Relaxed structures from a DFT study of an O vacancy near the interface of orthorhombic Hf0.5Zr0.5O2(100) on amorphous SiO2

They can include metastable forms and reference structures, such as a clean host or a free molecule. Learned potentials proposed many of the starting structures, and made any amorphous part.

A periodic cell (Hf25O173Si37Zr25, charge +1, net moment 1 μB), relaxed in HSE06:
260
Lattice="11.3069 0 0 0.0483 11.343 0 0 0 25.8547" pbc="T T T"
O 8.637 5.912 0.003
O 9.683 7.998 0.028
O 11.2 10.271 0.054
O 6.741 1.08 0.187
O 2.874 6.013 0.183
O 4.956 7.656 0.238
O 9.309 1.902 0.292
O 0.331 6.785 0.336
O 7.266 8.854 0.274
O 4.909 4.155 0.433
O 2.453 10.932 0.379
Hf 1.082 4.971 0.934
Zr 2.42 1.846 0.954
Zr 9.111 4.131 0.959
Hf 3.563 9.302 1.046
Zr 11.294 8.607 1.198
Zr 4.644 5.864 1.311
Zr 6.833 10.703 1.283
Hf 10.466 0.62 1.436
Hf 5.919 2.795 1.377
Hf 8.231 7.414 1.426
O 4.244 1.635 1.801
O 8.793 10.759 1.762
O 10.905 3.726 1.854
O 6.568 6.257 1.947
O 1.863 8.472 1.896
O 2.019 3.43 2.446
O 5.329 10.108 2.42
O 0.93 1.115 2.466
O 7.689 3.35 2.451
O 8.879 5.629 2.608
O 9.915 7.948 2.573
O 3.231 5.609 2.697
O 4.172 7.93 2.66
O 11.039 10.25 2.687
O 6.481 1.041 2.756
O 0.715 6.159 2.948
O 5.302 4.059 3.033
O 7.498 8.713 2.984
O 3.019 10.766 3.04
O 9.793 1.641 3.113
Zr 4.595 0.526 3.618
Zr 0.257 2.866 3.62
Zr 2.423 7.358 3.6
Zr 7.056 5.132 3.671
Zr 9.276 9.732 3.712
Hf 7.952 1.828 4.027
Hf 3.429 4.083 4.026
Hf 10.321 6.307 4.014
Hf 5.658 8.612 3.973
Hf 1.26 10.907 3.982
O 3.512 2.007 4.479
O 10.341 4.262 4.535
O 1.258 8.817 4.506
O 8.113 11.125 4.543
O 5.876 6.558 4.62
O 0.517 1.304 5.035
O 5.078 10.356 5.034
O 7.301 3.578 5.077
O 2.759 5.843 5.146
O 9.586 8.124 5.059
O 1.68 3.574 5.243
O 8.471 5.85 5.248
O 3.922 8.106 5.231
O 6.198 1.312 5.349
O 10.729 10.398 5.269
O 4.691 4.295 5.727
O 0.19 6.556 5.718
O 6.969 8.841 5.681
O 2.481 11.109 5.719
O 9.18 2.05 5.763
Zr 2.308 1.816 6.291
Zr 9.09 4.091 6.301
Zr 4.483 6.374 6.252
Zr 0.11 8.656 6.265
Zr 6.861 10.911 6.294
Hf 10.37 0.643 6.611
Hf 8.21 7.499 6.55
Hf 3.658 9.704 6.607
Hf 5.854 2.898 6.673
Hf 1.337 5.149 6.677
O 1.948 8.574 7.134
O 4.129 1.776 7.206
O 10.902 4.053 7.206
O 8.684 10.845 7.179
O 0.824 1.152 7.598
O 9.928 7.964 7.631
O 7.63 3.448 7.741
O 3.126 5.668 7.7
O 5.41 10.25 7.656
O 8.61 5.786 7.841
O 4.314 7.959 7.806
O 11.042 10.232 7.824
O 1.961 3.412 7.941
O 6.52 1.177 7.987
O 7.532 8.567 8.282
O 9.776 1.765 8.42
O 5.242 3.994 8.413
O 0.751 6.295 8.351
O 3.075 10.831 8.367
Zr 2.51 7.447 8.877
Zr 9.232 9.747 8.885
Zr 4.747 0.65 8.974
Zr 0.17 2.887 8.964
Zr 6.94 5.162 9.004
Hf 10.19 6.412 9.177
Hf 1.227 10.835 9.152
Hf 5.724 8.721 9.261
Hf 7.946 1.914 9.361
Hf 3.411 4.041 9.351
O 5.726 6.616 9.594
O 1.224 8.783 9.644
O 10.288 4.359 9.816
O 3.539 1.985 9.998
O 8.305 11.28 9.96
O 0.634 1.224 10.112
O 2.732 5.835 10.249
O 9.607 8.153 10.209
O 5.173 10.472 10.243
O 7.312 3.696 10.433
O 8.426 5.962 10.428
O 10.72 10.38 10.362
O 3.911 8.199 10.489
O 6.199 1.456 10.637
O 1.605 3.556 10.627
O 7.044 8.969 10.9
O 4.689 4.332 11.024
O 11.306 6.555 10.997
O 9.173 2.216 11.15
O 2.276 10.862 11.112
Zr 4.448 6.418 11.425
Zr 0.135 8.665 11.437
Zr 2.178 1.559 11.523
Zr 9.055 4.28 11.529
Hf 10.003 0.415 11.677
Zr 6.74 10.966 11.686
Hf 8.242 7.573 11.825
Hf 1.237 5.284 11.854
Hf 5.9 3.05 12.13
O 6.379 6.42 12.111
O 1.837 8.236 12.248
Hf 3.356 9.516 12.309
O 10.874 4.003 12.521
O 0.28 1.495 12.61
O 8.461 11.127 12.579
O 3.024 5.829 12.821
O 9.895 8.198 12.867
O 10.974 10.333 12.939
O 3.475 1.008 12.962
O 8.771 5.827 12.998
O 6.086 1.278 13.144
O 4.613 7.778 13.134
O 5.166 10.41 13.08
O 7.445 3.838 13.227
O 1.895 3.291 13.273
Si 0.286 2.879 13.424
Si 6.101 7.277 13.533
O 7.282 8.325 13.493
O 4.524 3.434 13.562
Si 4.79 0.519 13.788
O 0.819 5.872 13.762
Si 10.339 9.283 14.018
Si 7.798 5.186 14.15
O 2.696 9.873 14.152
Si 2.294 6.141 14.316
Si 3.163 3.52 14.39
O 6.465 6.061 14.576
O 0.315 8.715 14.798
O 11.032 2.68 14.872
O 9.209 9.595 15.128
O 2.901 4.904 15.166
O 2.555 7.463 15.176
Si 1.877 8.94 15.172
O 4.75 0.676 15.41
O 2.862 2.362 15.477
O 8.657 5.012 15.496
O 0.353 0.298 15.99
Si 11.049 1.769 16.209
Si 4.097 1.834 16.375
O 5.051 3.151 16.535
O 9.512 7.358 16.456
O 9.497 1.579 16.603
Si 9.216 8.947 16.633
Si 9.391 5.776 16.739
O 1.789 9.56 16.68
O 10.78 5.006 17.049
Si 0.554 10.495 17.151
O 0.528 2.638 17.319
O 7.481 3.066 17.326
O 7.795 9.155 17.434
O 10.462 9.679 17.384
Si 6.026 3.58 17.755
O 3.665 1.397 17.877
Si 8.684 2.164 17.867
Si 11.062 3.813 18.125
O 6.083 5.155 18.148
O 8.617 5.575 18.122
O 0.872 11.312 18.512
O 8.074 0.936 18.7
O 9.718 3.093 18.706
Si 7.077 8.919 18.901
O 5.54 2.751 19.049
Si 7.317 5.812 19.012
O 5.464 9.066 19.193
Si 4.238 1.848 19.346
O 0.633 4.335 19.346
O 7.297 7.383 19.295
O 1.262 6.894 19.701
O 7.794 9.954 19.914
Si 8.45 0.056 19.995
Si 0.317 10.936 19.983
O 4.693 0.536 20.143
O 0.553 9.362 20.088
O 10.072 11.239 20.094
O 3.28 2.658 20.387
O 7.445 5.066 20.431
Si 1.143 5.431 20.382
O 3.082 8.708 20.411
Si 1.548 8.224 20.581
Si 4.686 8.792 20.612
O 2.613 5.087 20.92
O 0.989 0.422 21.149
O 5.063 4.355 21.227
O 7.997 0.872 21.289
Si 3.551 3.899 21.427
O 5.193 7.45 21.367
Si 4.68 0.164 21.721
Si 6.568 4.612 21.704
O 0.18 5.52 21.686
O 5.044 9.937 21.704
O 1.078 7.934 22.11
O 7.211 3.251 22.264
O 3.261 0.432 22.387
Si 7.236 1.657 22.436
O 5.749 1.045 22.55
Si 1.687 0.642 22.569
O 6.491 5.763 22.845
Si 0.453 6.624 22.845
Si 5.469 7.019 22.903
O 3.341 3.662 23.024
O 1.375 2.112 23.173
O 4.095 6.684 23.675
O 10.403 6.78 23.704
O 1.234 10.911 23.688
O 8.078 1.409 23.803
O 6.183 8.212 23.763
O 1.611 6.218 23.886
Si 2.489 2.844 24.131
Si 2.832 6.943 24.679
O 3.301 1.75 24.984
O 2.671 8.471 25.184
Si 7.928 1.917 25.298
Si 10.183 6.456 25.289
Si 5.894 8.68 25.261
Si 1.145 11.103 25.27
O 1.857 3.582 25.492
O 10.668 4.807 25.538
O 5.222 10.104 25.649
O 7.442 3.416 25.671
O 0.595 1.224 25.798

A periodic cell (Hf25O173Si37Zr25), relaxed in HSE06:
260
Lattice="11.3069 0 0 0.0483 11.343 0 0 0 25.8547" pbc="T T T"
O 9.693 7.987 0.028
O 11.208 10.253 0.059
O 6.744 1.072 0.186
O 2.883 6.003 0.171
O 9.314 1.891 0.287
O 0.35 6.785 0.325
O 4.956 7.654 0.25
O 7.27 8.851 0.27
O 4.913 4.15 0.418
O 2.457 10.927 0.384
Zr 2.412 1.838 0.965
Zr 9.117 4.128 0.963
Hf 1.095 4.978 0.963
Hf 3.563 9.303 1.079
Zr 11.303 8.594 1.212
Zr 4.648 5.85 1.315
Zr 6.835 10.697 1.292
Hf 10.464 0.607 1.443
Hf 5.916 2.792 1.376
Hf 8.231 7.405 1.419
O 4.242 1.63 1.794
O 8.792 10.754 1.758
O 10.91 3.716 1.851
O 6.582 6.233 1.914
O 1.868 8.462 1.901
O 7.688 3.337 2.442
O 2.015 3.416 2.45
O 5.322 10.096 2.416
O 0.931 1.1 2.463
O 8.887 5.619 2.597
O 9.91 7.938 2.57
O 3.205 5.595 2.669
O 4.164 7.919 2.684
O 11.033 10.238 2.695
O 6.475 1.032 2.754
O 0.707 6.158 2.939
O 5.296 4.067 3.015
O 7.492 8.705 2.975
O 3.018 10.757 3.03
O 9.793 1.635 3.108
Zr 4.594 0.523 3.623
Zr 0.255 2.857 3.626
Zr 2.427 7.333 3.636
Zr 7.064 5.128 3.67
Zr 9.272 9.708 3.73
Hf 7.952 1.82 4.029
Hf 3.427 4.092 4.031
Hf 10.311 6.307 4.024
Hf 5.657 8.604 3.983
Hf 1.26 10.892 3.987
O 3.514 2.006 4.471
O 10.348 4.255 4.529
O 1.269 8.811 4.512
O 8.109 11.116 4.539
O 5.877 6.552 4.559
O 0.517 1.292 5.028
O 5.071 10.359 5.029
O 7.31 3.57 5.063
O 2.764 5.825 5.13
O 9.58 8.107 5.054
O 1.683 3.561 5.24
O 8.483 5.836 5.229
O 6.201 1.315 5.347
O 3.962 8.083 5.275
O 10.725 10.388 5.274
O 4.692 4.288 5.72
O 0.202 6.55 5.711
O 6.964 8.844 5.683
O 2.489 11.106 5.711
O 9.184 2.043 5.754
Zr 2.315 1.81 6.29
Zr 9.095 4.097 6.304
Zr 4.598 6.358 6.312
Zr 0.081 8.64 6.271
Zr 6.856 10.914 6.295
Hf 10.368 0.644 6.611
Hf 8.12 7.447 6.59
Hf 3.652 9.69 6.609
Hf 5.866 2.918 6.672
Hf 1.365 5.149 6.664
O 1.928 8.583 7.138
O 4.135 1.774 7.195
O 10.925 4.028 7.184
O 8.68 10.857 7.181
O 0.827 1.149 7.59
O 9.903 7.965 7.637
O 5.406 10.247 7.647
O 7.643 3.436 7.736
O 3.147 5.671 7.698
O 8.703 5.743 7.84
O 11.039 10.231 7.824
O 1.974 3.412 7.939
O 4.283 7.979 7.851
O 6.521 1.173 7.983
O 0.757 6.293 8.339
O 7.534 8.581 8.312
O 9.779 1.768 8.419
O 5.241 3.97 8.429
O 3.073 10.84 8.364
Zr 6.919 5.226 8.908
Zr 2.5 7.446 8.876
Zr 9.233 9.753 8.879
Zr 4.746 0.655 8.961
Zr 0.169 2.896 8.951
Hf 1.226 10.837 9.145
Hf 10.196 6.431 9.173
Hf 5.715 8.712 9.262
Hf 7.936 1.937 9.355
Hf 3.414 4.048 9.352
O 5.697 6.621 9.64
O 1.22 8.787 9.653
O 10.307 4.373 9.818
O 3.538 1.984 9.997
O 8.31 11.29 9.973
O 0.646 1.231 10.098
O 9.604 8.172 10.222
O 5.176 10.477 10.229
O 2.726 5.842 10.253
O 7.305 3.708 10.422
O 8.419 5.985 10.403
O 10.722 10.393 10.359
O 3.896 8.213 10.53
O 6.195 1.462 10.627
O 1.605 3.559 10.626
O 7.026 8.971 10.923
O 4.664 4.33 11.042
O 11.312 6.572 11
O 9.176 2.228 11.134
O 2.275 10.863 11.114
Zr 4.447 6.422 11.436
Zr 0.127 8.68 11.438
Zr 2.174 1.566 11.512
Zr 9.037 4.295 11.493
Hf 9.979 0.424 11.662
Zr 6.735 10.974 11.674
Hf 1.225 5.285 11.847
Hf 8.235 7.577 11.822
Hf 5.904 3.063 12.103
O 6.378 6.414 12.129
O 1.817 8.256 12.279
Hf 3.349 9.517 12.308
O 10.861 4.01 12.513
O 0.267 1.5 12.597
O 8.448 11.141 12.588
O 3.003 5.838 12.823
O 9.889 8.204 12.874
O 10.958 10.347 12.939
O 3.459 1.014 12.968
O 8.771 5.829 12.987
O 6.075 1.288 13.13
O 5.157 10.417 13.074
O 7.445 3.837 13.226
O 4.612 7.769 13.163
O 1.886 3.293 13.269
Si 0.275 2.885 13.406
Si 6.104 7.272 13.547
O 7.285 8.318 13.51
O 4.525 3.438 13.564
Si 4.783 0.529 13.776
O 0.8 5.871 13.766
Si 10.328 9.296 14.015
Si 7.803 5.183 14.139
O 2.701 9.876 14.17
Si 2.274 6.144 14.315
Si 3.16 3.527 14.377
O 6.476 6.055 14.591
O 0.3 8.742 14.813
O 11.03 2.685 14.861
O 9.198 9.608 15.129
O 2.89 4.907 15.163
O 2.526 7.461 15.189
Si 1.868 8.947 15.175
O 4.752 0.685 15.403
O 2.861 2.374 15.477
O 8.671 5.012 15.486
O 0.35 0.306 15.989
Si 11.052 1.78 16.197
Si 4.097 1.841 16.366
O 5.057 3.154 16.539
O 9.507 7.366 16.46
O 9.501 1.593 16.6
Si 9.209 8.955 16.628
Si 9.39 5.781 16.73
O 1.779 9.565 16.69
O 10.783 5.021 17.054
Si 0.543 10.503 17.149
O 0.532 2.65 17.308
O 7.486 3.069 17.341
O 7.788 9.159 17.432
O 10.449 9.692 17.388
Si 6.026 3.58 17.759
O 3.666 1.404 17.872
Si 8.695 2.17 17.869
Si 11.071 3.822 18.12
O 8.612 5.575 18.113
O 6.079 5.156 18.155
O 0.849 11.331 18.51
O 8.098 0.935 18.701
O 9.729 3.1 18.708
Si 7.075 8.92 18.899
Si 7.318 5.812 19.01
O 5.542 2.748 19.053
O 5.463 9.064 19.194
Si 4.236 1.848 19.343
O 0.647 4.338 19.34
O 7.3 7.384 19.294
O 1.28 6.894 19.698
O 7.792 9.955 19.912
Si 8.454 0.054 20.001
Si 0.319 10.938 19.985
O 4.685 0.533 20.138
O 0.57 9.364 20.062
O 10.072 11.223 20.126
O 3.283 2.659 20.39
O 7.446 5.068 20.429
Si 1.156 5.432 20.38
O 3.09 8.71 20.426
Si 1.553 8.227 20.578
Si 4.694 8.794 20.619
O 2.624 5.086 20.92
O 0.995 0.416 21.153
O 5.069 4.347 21.238
O 7.988 0.873 21.287
Si 3.554 3.895 21.436
O 5.205 7.453 21.372
Si 4.679 0.168 21.719
Si 6.575 4.614 21.707
O 0.189 5.524 21.68
O 5.059 9.944 21.704
O 1.06 7.945 22.099
O 7.226 3.255 22.263
O 3.26 0.425 22.387
Si 7.236 1.661 22.44
O 5.743 1.063 22.541
Si 1.687 0.638 22.578
O 6.501 5.767 22.844
Si 0.456 6.628 22.843
Si 5.475 7.022 22.911
O 3.337 3.658 23.029
O 1.375 2.111 23.172
O 4.102 6.682 23.674
O 10.407 6.771 23.702
O 1.235 10.906 23.692
O 8.075 1.403 23.803
O 6.182 8.215 23.771
O 1.625 6.231 23.867
Si 2.485 2.841 24.144
Si 2.839 6.948 24.683
O 3.295 1.739 24.982
O 2.681 8.473 25.184
Si 7.931 1.91 25.303
Si 10.195 6.449 25.292
Si 5.889 8.679 25.272
Si 1.148 11.091 25.278
O 1.857 3.578 25.502
O 10.682 4.806 25.548
O 7.448 3.41 25.664
O 5.221 10.104 25.654
O 0.593 1.213 25.797
O 8.645 5.904 25.845

A periodic cell (Hf25O173Si37Zr25, charge -1, net moment 1 μB), relaxed in HSE06:
260
Lattice="11.3069 0 0 0.0483 11.343 0 0 0 25.8547" pbc="T T T"
O 9.707 7.988 0.033
O 11.225 10.24 0.068
O 6.753 1.067 0.188
O 2.896 6 0.167
O 4.969 7.647 0.249
O 9.326 1.89 0.282
O 0.37 6.793 0.317
O 7.282 8.854 0.254
O 4.924 4.156 0.41
O 2.47 10.928 0.387
Zr 2.409 1.84 0.973
Zr 9.125 4.134 0.964
Hf 1.109 4.991 0.992
Hf 3.574 9.311 1.106
Zr 11.317 8.586 1.235
Zr 4.656 5.849 1.327
Zr 6.843 10.689 1.305
Hf 10.467 0.603 1.449
Hf 5.917 2.797 1.376
Hf 8.236 7.41 1.416
O 4.244 1.634 1.785
O 10.916 3.72 1.85
O 8.798 10.762 1.752
O 6.592 6.234 1.91
O 1.884 8.46 1.907
O 7.691 3.339 2.435
O 2.011 3.413 2.445
O 5.319 10.093 2.419
O 0.938 1.094 2.459
O 8.898 5.619 2.586
O 9.907 7.938 2.569
O 3.19 5.594 2.659
O 4.184 7.903 2.687
O 11.028 10.236 2.704
O 6.475 1.034 2.751
O 0.707 6.162 2.93
O 7.489 8.726 2.947
O 5.294 4.081 3.004
O 3.023 10.745 3.021
O 9.799 1.645 3.099
Zr 4.597 0.526 3.626
Zr 0.251 2.856 3.632
Zr 7.081 5.132 3.668
Zr 2.458 7.33 3.672
Zr 9.262 9.703 3.746
Hf 7.956 1.832 4.03
Hf 3.418 4.093 4.035
Hf 10.317 6.311 4.03
Hf 5.657 8.605 4.006
Hf 1.265 10.885 3.991
O 3.49 1.993 4.447
O 10.345 4.255 4.524
O 1.273 8.807 4.509
O 8.13 11.146 4.533
O 5.912 6.549 4.566
O 0.516 1.285 5.02
O 9.599 8.102 5.042
O 5.082 10.373 5.028
O 7.319 3.578 5.059
O 2.762 5.825 5.131
O 1.674 3.557 5.237
O 8.49 5.849 5.22
O 6.205 1.337 5.336
O 3.984 8.094 5.271
O 10.727 10.385 5.277
O 7.042 8.909 5.629
O 4.644 4.229 5.711
O 0.208 6.541 5.712
O 2.489 11.097 5.707
O 9.191 2.053 5.752
Zr 2.322 1.802 6.285
Zr 9.09 4.114 6.307
Zr 0.072 8.632 6.272
Zr 6.857 10.941 6.29
Zr 4.709 6.299 6.367
Hf 10.366 0.648 6.606
Hf 8.073 7.459 6.593
Hf 3.651 9.667 6.605
Hf 5.874 2.949 6.682
Hf 1.389 5.147 6.665
O 1.91 8.582 7.137
O 4.136 1.754 7.177
O 10.928 4.024 7.18
O 8.685 10.874 7.181
O 0.827 1.146 7.582
O 9.888 7.967 7.635
O 5.408 10.233 7.623
O 3.161 5.651 7.732
O 7.677 3.406 7.762
O 8.699 5.739 7.825
O 11.041 10.229 7.822
O 1.975 3.401 7.938
O 4.224 8.005 7.897
O 6.525 1.162 7.979
O 0.748 6.288 8.334
O 7.543 8.615 8.316
O 9.786 1.752 8.43
O 3.071 10.844 8.363
O 5.227 3.883 8.478
Zr 4.74 0.657 8.942
Zr 0.163 2.893 8.941
Zr 6.892 5.213 8.857
Zr 2.486 7.434 8.88
Zr 9.24 9.763 8.868
Hf 1.229 10.835 9.137
Hf 10.181 6.434 9.162
Hf 5.711 8.693 9.232
Hf 7.929 1.94 9.354
Hf 3.401 4.047 9.359
O 5.653 6.593 9.627
O 1.217 8.789 9.661
O 10.301 4.373 9.813
O 3.526 1.968 10.002
O 8.313 11.288 9.985
O 0.655 1.228 10.091
O 9.6 8.18 10.222
O 5.19 10.469 10.197
O 2.71 5.844 10.274
O 7.293 3.71 10.435
O 8.418 5.994 10.394
O 10.723 10.398 10.359
O 6.19 1.459 10.624
O 1.595 3.559 10.629
O 3.892 8.213 10.568
O 7.009 8.956 10.929
O 11.303 6.574 10.996
O 9.172 2.23 11.133
O 4.641 4.321 11.064
O 2.276 10.855 11.123
Zr 4.442 6.416 11.442
Zr 0.116 8.682 11.431
Zr 2.169 1.561 11.507
Zr 9.027 4.302 11.476
Hf 9.957 0.422 11.655
Zr 6.726 10.963 11.654
Hf 1.215 5.288 11.844
Hf 8.229 7.576 11.812
Hf 5.901 3.062 12.091
O 6.376 6.412 12.128
O 1.793 8.254 12.3
Hf 3.338 9.499 12.302
O 10.851 4.011 12.511
O 0.253 1.499 12.593
O 8.434 11.133 12.59
O 2.989 5.837 12.832
O 9.882 8.202 12.877
O 10.948 10.352 12.94
O 3.445 1.025 12.98
O 8.767 5.827 12.983
O 6.068 1.284 13.123
O 5.139 10.417 13.059
O 7.442 3.829 13.232
O 4.608 7.754 13.186
O 1.878 3.291 13.271
Si 0.266 2.884 13.396
Si 6.104 7.264 13.549
O 7.285 8.309 13.519
O 4.526 3.437 13.578
Si 4.774 0.529 13.765
O 0.784 5.867 13.771
Si 10.319 9.299 14.009
Si 7.802 5.177 14.131
O 2.701 9.868 14.18
Si 2.258 6.139 14.318
Si 3.154 3.525 14.373
O 6.478 6.046 14.594
O 0.285 8.754 14.827
O 11.027 2.687 14.858
O 9.19 9.614 15.129
O 2.876 4.902 15.167
O 2.503 7.452 15.203
Si 1.859 8.944 15.177
O 4.751 0.683 15.398
O 2.856 2.375 15.482
O 8.674 5.013 15.483
O 0.35 0.31 15.992
Si 11.053 1.786 16.192
Si 4.097 1.839 16.357
O 5.06 3.151 16.537
O 9.504 7.371 16.465
O 9.503 1.596 16.604
Si 9.206 8.961 16.623
Si 9.388 5.785 16.723
O 1.772 9.563 16.698
O 10.782 5.029 17.057
Si 0.539 10.505 17.149
O 0.53 2.656 17.306
O 7.488 3.072 17.344
O 7.783 9.165 17.43
O 10.44 9.7 17.391
Si 6.026 3.582 17.754
O 3.672 1.404 17.869
Si 8.697 2.174 17.871
Si 11.071 3.828 18.118
O 6.076 5.159 18.148
O 8.609 5.577 18.109
O 0.844 11.336 18.511
O 8.099 0.94 18.706
O 9.731 3.106 18.71
Si 7.073 8.923 18.895
Si 7.315 5.814 19.003
O 5.543 2.756 19.053
O 5.462 9.069 19.194
Si 4.238 1.852 19.339
O 0.646 4.343 19.341
O 7.297 7.386 19.289
O 1.284 6.897 19.696
O 7.79 9.957 19.911
Si 8.453 0.056 20.004
Si 0.318 10.94 19.987
O 4.693 0.54 20.136
O 0.573 9.366 20.056
O 10.071 11.22 20.129
O 3.284 2.661 20.385
O 7.441 5.069 20.422
Si 1.16 5.435 20.381
O 3.091 8.713 20.425
Si 1.554 8.23 20.577
Si 4.695 8.799 20.622
O 2.631 5.087 20.911
O 0.99 0.414 21.159
O 5.069 4.345 21.244
O 7.986 0.872 21.29
Si 3.553 3.895 21.439
O 5.21 7.459 21.371
Si 4.679 0.176 21.719
Si 6.576 4.616 21.706
O 0.197 5.528 21.681
O 5.058 9.951 21.702
O 1.056 7.952 22.094
O 7.231 3.257 22.256
O 3.258 0.435 22.376
Si 7.238 1.664 22.446
O 5.742 1.07 22.54
Si 1.685 0.642 22.587
O 6.509 5.774 22.837
Si 0.465 6.632 22.849
Si 5.479 7.028 22.914
O 3.326 3.658 23.027
O 1.367 2.116 23.171
O 4.108 6.68 23.669
O 10.415 6.773 23.703
O 1.244 10.904 23.697
O 8.077 1.406 23.804
O 6.181 8.225 23.767
O 1.642 6.241 23.859
Si 2.477 2.844 24.153
Si 2.851 6.954 24.691
O 3.29 1.736 24.975
O 2.698 8.479 25.184
Si 7.938 1.907 25.311
Si 10.208 6.454 25.298
Si 5.892 8.681 25.276
Si 1.159 11.084 25.288
O 1.858 3.581 25.509
O 10.695 4.816 25.555
O 7.455 3.409 25.66
O 5.226 10.104 25.661
O 0.596 1.206 25.793
O 8.652 5.907 25.836
